Relaxed structures: amorphous Sn57Zn24Al11Ga8 oxide

A learned potential made each cell by melting and quenching, and DFT then relaxed it at 0 K.

A cell of the glass, with its volume free (Al5Ga3O63Sn21Zn9), relaxed in r2SCAN+rVV10:
101
Lattice="10.7404 0 0 0 10.7404 0 0 0 10.7404" pbc="T T T"
O 7.993 9.663 0.066
O 4.236 1.645 0.237
Zn 1.827 6.133 0.28
O 5.42 8.029 0.65
Sn 9.921 9.703 0.678
Sn 2.692 2.855 0.831
Sn 7.05 5.294 0.786
O 8.152 6.979 0.802
O 7.534 1.271 0.87
O 0.535 2.721 1.239
Sn 5.87 2.256 1.345
O 0.032 8.073 1.402
O 0.811 10.53 1.669
Sn 9.863 6.291 1.762
Sn 1.981 8.801 1.77
O 3.674 9.814 1.817
O 4.303 3.416 2.014
Zn 7.191 10.261 1.994
O 8.673 4.661 2.055
O 0.98 5.663 2.209
O 5.727 5.732 2.192
O 3.216 7.244 2.379
Ga 5.119 7.528 2.475
O 9.1 10.014 2.513
O 2.41 1.704 2.647
O 5.764 0.738 2.689
Sn 0.324 1.466 2.911
O 6.643 3.341 2.99
O 6.489 8.761 3.022
Sn 3.906 0.471 3.19
Al 5.11 4.407 3.266
O 9.094 1.892 3.353
Al 8.358 3.506 3.436
O 9.303 7.165 3.582
O 1.251 8.397 3.716
O 3.239 4.801 3.849
Sn 1.98 6.413 3.788
Sn 10.09 9.038 3.952
O 5.257 7.014 4.429
O 0.225 0.113 4.536
O 0.742 2.696 4.548
O 4.141 2.023 4.747
Sn 6.947 8.105 4.835
Zn 8.228 0.755 4.859
O 3.563 10.177 4.861
Sn 2.562 3.301 5.036
O 5.409 4.443 5.027
O 8.731 4.078 5.095
Zn 9.482 5.898 5.155
O 8.568 9.461 5.226
O 0.666 5.946 5.273
O 3.027 6.966 5.494
Al 4.452 5.799 5.693
O 6.541 1.046 5.84
Zn 6.126 2.895 5.775
O 7.86 6.71 5.893
Al 3.749 0.773 5.984
Zn 3.992 8.606 6.124
Sn 0.397 1.259 6.294
O 5.904 9.003 6.262
O 9.187 1.585 6.388
O 2.318 1.648 6.461
O 2.959 4.572 6.508
Ga 1.529 6.875 6.715
Sn 9.097 3.416 7.177
O 5.203 6.287 7.198
O 10.544 7.772 7.177
O 0.411 3.17 7.34
O 7.029 3.846 7.393
O 4.327 0.181 7.465
O 2.532 8.339 7.468
Sn 6.295 10.524 7.504
Sn 7.083 5.968 7.596
O 0.302 10.386 7.566
O 9.08 5.306 7.82
Al 9.586 9.202 7.841
O 8.276 10.378 8.097
O 1.29 5.834 8.296
O 4.021 3.02 8.362
Sn 2.239 3.967 8.38
O 8.347 7.735 8.533
O 6.385 1.372 8.84
Zn 5.817 3.309 8.882
Sn 10.158 6.613 8.862
Sn 1.626 9.317 8.876
Zn 3.798 1.227 9.076
O 5.758 9.31 9.106
O 9.117 2.716 9.225
O 10.477 8.778 9.517
O 1.676 2.369 9.624
O 6.634 6.06 9.619
Sn 8.095 0.941 9.729
O 2.823 10.481 9.827
Sn 6.97 8.066 10.093
Ga 10.681 2.342 10.219
O 10.024 0.603 10.298
O 2.706 4.561 10.438
Zn 4.237 9.29 10.501
O 10.516 5.759 10.592
O 2.252 8.043 10.588
O 6.463 3.624 10.704

A cell of the glass, with its volume free (Al3Ga3O62Sn22Zn9), relaxed in r2SCAN+rVV10:
99
Lattice="10.7074 0 0 0 10.7074 0 0 0 10.7074" pbc="T T T"
Zn 8.496 4.372 0.116
O 7.138 5.997 0.104
Zn 4.669 1.271 0.291
O 9.774 7.313 0.26
O 9.717 2.081 0.447
Zn 2.628 9.811 0.356
Sn 1.069 1.58 0.62
O 4.751 7.053 0.791
O 3.28 4.801 1.034
O 2.891 0.935 1.092
O 0.497 10.405 1.182
Zn 0.667 4.35 1.614
Al 6.329 6.434 1.617
O 5.318 2.609 1.684
O 9.431 4.774 1.738
O 1.024 6.259 1.696
Sn 2.896 6.788 1.654
O 7.745 0.952 1.85
O 2.764 8.746 2.078
O 5.245 10.579 2.076
Sn 9.749 6.72 2.178
Zn 9.441 1.996 2.418
O 0.761 2.567 2.529
O 7.688 7.108 2.584
O 9.796 8.663 2.627
Sn 4.393 4.09 2.681
O 5.817 5.366 2.804
Sn 6.188 1.467 3.099
Zn 8.256 9.795 3.136
Ga 0.412 9.927 3.099
Sn 3.7 10.127 3.22
O 3.326 6.027 3.452
O 1.969 0.28 3.656
O 9.692 0.353 3.651
O 3.364 2.924 3.814
O 10.356 6.137 4.045
O 8.977 2.893 4.054
O 6.837 8.995 4.186
O 5.83 3.254 4.344
Sn 1.685 2.186 4.4
O 4.772 0.67 4.475
Ga 7.443 7.199 4.528
O 0.895 8.955 4.677
O 4.175 8.848 4.844
O 7.224 0.855 4.917
Sn 9.773 4.422 5.017
O 1.103 4.075 5.067
O 7.977 5.348 5.051
Sn 3.909 6.871 5.141
Sn 9.122 1.363 5.435
O 5.87 6.604 5.465
Zn 4.537 2.319 5.645
Sn 0.061 7.413 5.557
Sn 5.89 10.065 5.607
O 0.42 1.42 5.686
O 8.818 7.915 5.654
Sn 6.282 4.599 5.869
O 3.88 5.046 6.088
O 2.082 6.959 6.165
Zn 0.847 10.279 6.159
O 2.821 1.911 6.308
O 9.538 10.478 6.553
O 9.366 3.124 6.652
Sn 1.94 4.914 6.74
O 10.364 5.609 6.682
O 5.67 3.076 7.062
O 4.851 0.177 7.185
O 6.843 9.28 7.257
O 2.232 9.903 7.418
O 0.169 8.245 7.455
Sn 8.855 8.932 7.484
O 7.202 4.949 7.703
Al 8.93 5.372 7.835
O 1.537 3.482 8.035
Sn 2.939 1.01 8.11
Sn 2.109 8.026 8.236
O 8.578 7.051 8.275
Sn 10.403 2.664 8.493
O 4.156 7.907 8.497
O 8.884 1.403 8.642
O 2.192 5.895 8.609
Sn 5.435 9.744 8.745
Ga 6.052 3.774 8.752
O 1.096 1.197 9.206
O 9.586 4.414 9.153
O 3.903 2.517 9.31
O 4.787 5.114 9.319
O 8.887 9.438 9.537
O 3.769 10.492 9.599
Sn 2.878 4.228 9.721
Al 5.017 6.843 9.699
O 6.235 8.183 9.752
O 6.265 0.406 9.994
Sn 8.087 7.62 10.086
O 7.084 3.142 10.161
O 1.694 8.371 10.151
Sn 7.972 1.304 10.391
Zn 10.607 9.076 10.609
O 1.246 3.504 10.657

A cell of the glass, with its volume free (Al5Ga3O63Sn21Zn9), relaxed in r2SCAN+rVV10:
101
Lattice="10.7339 0 0 0 10.7339 0 0 0 10.7339" pbc="T T T"
O 3.02 9.708 0.146
O 8.141 1.79 0.199
O 4.783 4.237 0.374
O 8.737 6.891 0.432
O 8.281 9.568 0.541
Ga 4.753 0.417 0.741
O 3.279 1.671 0.659
Sn 1.196 2.086 0.946
Sn 2.284 6.329 1.016
Sn 9.296 5.106 1.225
Sn 6.955 8.243 1.196
O 5.704 1.943 1.318
O 6.039 6.458 1.508
O 7.659 4.08 1.565
O 5.443 9.599 1.602
Sn 9.94 9.793 1.671
Al 2.454 9.609 1.844
O 1.038 10.727 1.911
O 10.316 3.005 1.991
Sn 4.183 3.253 2.06
Zn 8.415 2.203 2.164
O 2.141 3.292 2.22
O 1.968 7.947 2.175
O 0.217 5.572 2.276
O 3.358 5.45 2.442
O 9.087 0.447 2.804
O 9.802 8.187 2.874
O 3.562 10.318 2.971
Al 6.209 5.664 3.065
O 7 8.641 3.213
O 5.649 4.025 3.271
Al 5.383 9.841 3.433
Sn 0.715 3.902 3.491
O 7.913 5.887 3.452
Zn 0.661 7.307 3.528
O 4.036 2.158 3.754
O 6.319 0.576 3.953
Zn 2.611 0.885 4.082
O 7.942 2.54 4.18
O 5.135 6.551 4.177
O 1.097 2.107 4.371
Ga 3.404 5.807 4.364
Sn 8.349 7.719 4.437
O 1.483 5.581 4.488
Sn 8.283 0.51 4.641
Sn 5.772 2.51 4.719
Zn 8.282 4.467 4.966
O 4.926 9.306 5.05
O 9.152 9.4 5.208
O 10.318 4.034 5.289
O 3.861 4.438 5.479
O 9.176 6.233 5.545
O 0.619 7.843 5.551
O 3.183 7.266 5.887
O 2.417 10.626 5.865
O 9.867 0.867 6.001
O 6.702 3.837 6.03
Sn 5.189 7.534 5.961
O 7.142 7.791 6.041
Sn 0.282 2.372 6.226
Sn 0.232 5.967 6.222
O 4.932 1.508 6.375
O 7.473 0.205 6.484
Zn 5.687 10.406 6.51
Sn 2.026 8.809 6.555
O 2.167 2.59 6.822
Al 3.005 4.142 6.911
Ga 3.271 1.113 6.984
Sn 9.16 10.013 7.21
O 1.638 5.134 7.419
O 5.592 6.179 7.494
O 5.25 8.842 7.673
O 0.43 9.622 7.754
Sn 5.994 4.234 7.859
O 10.383 3.086 7.99
Zn 6.982 7.473 8.108
O 10.202 6.177 8.189
O 4.057 3.832 8.261
O 8.635 8.388 8.412
O 2.628 8.726 8.507
O 2.897 0.799 8.746
O 8.922 0.341 8.827
O 6.505 2.565 8.847
Sn 0.476 4.6 9.106
Zn 9.443 2.084 9.43
Sn 4.422 8.782 9.517
Sn 1.465 10.235 9.454
Zn 3.388 2.631 9.609
O 6.638 5.096 9.66
Sn 9.934 7.554 9.674
Zn 7.397 0.177 9.935
O 5.472 10.546 9.858
O 6.105 7.722 10.062
O 0.392 1.051 10.218
O 9.628 4.162 10.245
O 1.755 3.585 10.264
O 0.835 6.287 10.368
O 3.779 6.838 10.481
Al 5.382 5.971 10.645
O 0.196 9.024 10.628
Sn 6.69 3.223 10.717

A cell of the glass, with its volume free (Al3Ga3O62Sn22Zn9), relaxed in r2SCAN+rVV10:
99
Lattice="10.5913 0 0 0 10.5913 0 0 0 10.5913" pbc="T T T"
Sn 0.439 3.632 0.029
O 7.369 9.468 0.063
O 1.412 8.01 0.244
Zn 7.607 2.803 0.267
Sn 5.617 10.402 0.298
O 7.836 5.502 0.43
Zn 2.9 1.979 0.536
O 3.368 6.083 0.739
O 0.538 5.513 0.877
Sn 7.383 7.447 0.903
O 4.435 8.935 0.969
Al 0.343 9.358 1.079
O 9.305 3.144 1.172
O 1.161 2.307 1.364
Zn 5.094 4.994 1.356
O 4.12 0.83 1.515
O 6.496 3.436 1.705
Sn 1.768 6.706 1.985
O 1.774 10.02 2.029
O 9.779 10.548 2.007
O 6.528 0.43 2.117
O 3.866 3.505 2.183
Zn 8.179 4.625 2.254
O 6.061 6.426 2.34
Al 3.483 9.616 2.314
Sn 10.243 1.907 2.587
Sn 5.356 2.091 2.571
O 0.232 8.086 2.562
O 7.941 8.403 2.568
O 3.069 7.837 3.023
O 9.472 5.847 3.195
Sn 8.072 10.342 3.253
O 8.487 1.727 3.563
O 1.735 5.444 3.627
Ga 3.063 4.172 3.679
Ga 0.732 9.739 3.684
Ga 9.249 7.644 3.757
O 4.243 9.822 3.896
O 0.775 0.972 4.04
O 0.079 3.337 4.019
O 7.325 4.428 4.064
Sn 6.202 6.035 4.317
O 5.34 1.938 4.531
O 9.573 9.454 4.464
O 4.583 4.769 4.642
Sn 10.5 5.15 4.754
Zn 7.794 2.824 4.996
O 2.82 2.904 5.023
O 7.745 7.198 4.974
Sn 3.538 8.226 5.003
O 7.242 10.44 5.102
Zn 5.385 0.048 5.208
O 1.745 9.314 5.186
O 10.289 7.095 5.446
Sn 0.98 2.217 5.567
O 5.189 7.207 5.628
Sn 4.632 3.215 6.021
O 2.328 7.041 6.135
Zn 8.717 0.135 6.272
O 9.557 2.088 6.328
O 8.981 4.892 6.302
O 0.788 4.126 6.461
O 4.44 9.397 6.549
O 6.623 3.084 6.56
Sn 0.862 8.338 6.721
Sn 8.471 6.797 6.778
Zn 2.259 5.341 6.92
O 1.848 1.138 7.029
O 4.747 1.519 7.328
O 10.098 9.911 7.434
O 3.802 4.327 7.474
O 7.594 8.519 7.609
Sn 9.547 3.575 7.747
O 6.872 5.99 7.74
Sn 5.65 7.853 7.929
Sn 3.552 10.572 7.931
O 10.089 7.355 7.969
O 7.946 0.567 8.169
Sn 6.55 1.96 8.226
O 1.951 9.268 8.166
O 3.991 7.044 8.624
Sn 0.812 0.493 8.668
O 1.75 5.926 8.763
O 7.726 3.532 8.949
O 10.517 2.293 9.049
O 5.078 9.715 8.998
Sn 8.686 9.445 9.116
O 9.976 4.816 9.265
Sn 3.502 5.109 9.411
Al 6.846 5.361 9.472
O 2.626 0.709 9.592
Sn 0.179 6.644 9.776
O 6.302 7.135 9.856
O 2.407 3.55 10.047
O 5.335 4.549 9.961
O 6.113 1.62 10.14
O 10.357 10.173 10.105
Zn 3.419 7.932 10.261
O 9.256 7.846 10.46

A cell of the glass, with its volume free (Al5Ga3O63Sn21Zn9), relaxed in r2SCAN+rVV10:
101
Lattice="10.5826 0 0 0 10.5826 0 0 0 10.5826" pbc="T T T"
O 0.087 7.467 0.006
Zn 4.693 0.144 0.072
Sn 8.349 3.033 0.39
Zn 6.547 7.877 0.735
O 4.021 2.109 0.841
O 6.377 3.444 0.76
Sn 7.593 10.565 0.809
Ga 2.344 4.94 0.923
Ga 3.139 8.435 1.092
Sn 2.085 1.43 1.24
Sn 9.508 6.242 1.174
Zn 0.155 9.334 1.186
O 6.212 6.089 1.347
O 8.727 1.439 1.696
O 8.865 4.451 1.708
O 3.329 10.39 1.722
O 5.991 0.775 1.815
O 1.863 3.369 1.836
O 3.1 6.501 1.752
O 0.719 5.65 2.11
O 4.791 8.326 2.068
O 7.396 9.076 2.161
O 1.636 8.566 2.3
Sn 5.26 2.851 2.371
O 1.005 1.008 2.848
O 4.254 4.468 2.922
Sn 4.949 6.322 2.901
O 9.102 6.981 2.931
O 9.843 9.746 2.943
Sn 4.855 10.208 3.036
Zn 0.682 3.833 3.247
Al 8.593 8.58 3.334
Sn 1.758 6.844 3.362
Sn 9.633 1.155 3.562
O 4.349 1.538 3.715
O 6.792 3.117 3.667
Zn 8.228 4.425 3.668
Zn 1.233 9.869 4.011
O 9.73 3.086 4.058
O 6.462 6.189 4.222
O 3.583 7.097 4.376
O 5.676 9.314 4.56
O 1.338 5.199 4.703
O 8.087 0.557 4.793
O 0.766 7.911 4.805
O 3.078 10.109 4.861
Zn 6.743 1.904 5.123
O 8.505 8.426 5.149
O 0.035 0.386 5.304
O 8.901 5.496 5.454
Sn 3.519 1.481 5.593
O 1.805 2.547 5.614
Sn 4.207 8.571 5.667
O 4.25 3.568 5.773
Sn 7.285 6.954 5.835
Sn 10.572 6.476 5.916
O 5.327 1.247 6.34
Sn 2.538 4.507 6.286
Sn 8.792 10.086 6.447
Al 0.597 1.523 6.647
O 5.79 7.903 6.786
O 7.545 2.753 6.905
Ga 5.408 4.493 6.895
O 1.609 6.171 7.035
O 6.987 5.401 7.085
O 4.089 5.767 7.11
O 2.115 0.688 7.357
O 10.513 3.23 7.479
O 3.373 8.519 7.484
O 7.146 10.438 7.53
Sn 8.693 4.29 7.562
O 9.987 0.577 7.679
O 8.504 8.35 7.781
O 9.822 6.01 7.882
Sn 6.4 1.569 8.129
O 2.419 3.685 8.113
Al 4.071 7.045 8.372
O 0.51 8.495 8.376
Zn 6.609 8.725 8.446
O 5.504 3.6 8.565
Sn 2.091 9.758 8.686
O 4.617 1.136 8.965
Sn 1.028 6.534 8.96
Al 0.829 3.329 9.119
O 5.594 6.857 9.273
Al 9.339 8.213 9.386
Sn 3.764 2.898 9.476
O 7.947 4.435 9.485
Zn 10.006 0.733 9.58
O 2.819 6.874 9.588
O 7.538 1.455 9.862
O 1.951 2.179 9.919
O 10.05 2.595 10.046
O 3.494 9.248 10.018
O 0.931 4.86 10.076
Sn 6.008 5.106 10.181
O 6.277 9.516 10.228
O 8.239 7.129 10.399
O 9.175 9.724 10.389
O 3.953 4.626 10.473
O 1.124 10.502 10.492

A cell of the glass, with its volume free (Al3Ga3O60Sn21Zn9), relaxed in r2SCAN+rVV10:
96
Lattice="10.5822 0 0 0 10.5822 0 0 0 10.5822" pbc="T T T"
O 0.588 9.811 0
Zn 4.956 2.945 0.241
O 3.403 10.359 0.18
O 10.199 6.99 0.325
O 5.449 4.953 0.583
O 2.111 5.629 0.6
Zn 8.307 7.661 0.739
O 8.244 4.216 0.804
O 9.552 1.292 0.905
Sn 4.008 6.321 0.926
Zn 7.583 0.424 1.044
O 5.395 7.877 1.077
O 2.609 7.996 1.229
O 0.916 3.258 1.289
Al 6.889 4.98 1.541
Sn 4.707 9.717 1.455
Zn 9.552 3.179 1.676
Sn 0.945 7.021 1.806
O 8.575 9.344 1.814
O 3.679 3.27 1.863
Sn 10.513 10.384 1.897
O 7.566 6.491 2.136
O 5.841 0.585 2.18
O 1.801 0.468 2.297
Ga 2.169 2.244 2.327
O 0.519 8.713 2.884
O 4.051 6.035 2.988
O 6.398 4.444 3.213
O 9.348 4.289 3.411
O 1.221 6.039 3.424
O 4.029 9.38 3.354
O 9.539 0.435 3.578
Sn 4.384 4.117 3.711
Zn 2.107 9.667 3.751
O 1.029 2.466 3.87
O 3.828 1.978 4.041
Sn 8.013 5.749 3.957
Sn 8.664 9.22 4.006
Sn 5.406 0.606 4.148
Sn 0.59 4.384 4.21
Zn 3.974 7.553 4.178
O 9.073 7.335 4.324
O 6.708 9.506 4.425
O 6.832 1.885 4.503
O 2.612 4.217 4.875
O 1.723 0.162 5.35
Zn 9.983 1.179 5.363
Sn 2.405 2.105 5.501
O 5.122 3.971 5.641
O 2.033 7.983 5.553
O 4.577 0.011 5.846
O 7.61 5.216 5.834
O 9.529 9.762 5.791
Sn 7.02 3.212 5.909
O 4.811 7.455 5.856
O 0.2 5.115 6.037
O 8.913 2.694 6.12
Zn 1.883 6.132 6.113
Sn 5.839 9.145 6.304
O 0.739 2.299 6.584
O 7.486 8.029 6.702
Sn 1.491 9.383 6.827
O 7.056 0.006 7.238
O 3.376 2.313 7.238
Sn 10.129 3.722 7.398
O 3.197 5.566 7.351
Sn 4.506 3.994 7.643
Sn 8.784 9.371 7.625
Ga 4.377 6.949 7.697
O 6.317 2.843 7.796
Sn 7.624 6.355 7.789
O 0.061 10.264 7.911
O 5.733 5.65 8.021
O 9.46 7.418 8.042
O 5.237 8.612 8.145
O 2.728 10.157 8.226
O 8.587 4.743 8.313
O 1.506 7.825 8.493
Al 3.103 1.251 8.682
O 0.655 4.876 8.837
Sn 6.464 0.864 8.948
O 9.629 2.543 8.961
Ga 0.15 6.671 9.126
O 8.52 10.484 9.341
O 4.647 1.513 9.392
O 1.66 1.89 9.538
O 3.661 3.919 9.521
Sn 10.381 0.844 9.574
Zn 8.007 3.452 9.658
O 4 7.337 9.67
O 7.276 7.315 9.652
Al 5.762 8.211 9.827
Sn 2.399 8.911 9.933
Sn 1.787 3.89 10.179
O 6.152 9.9 10.36
O 6.902 2.05 10.511
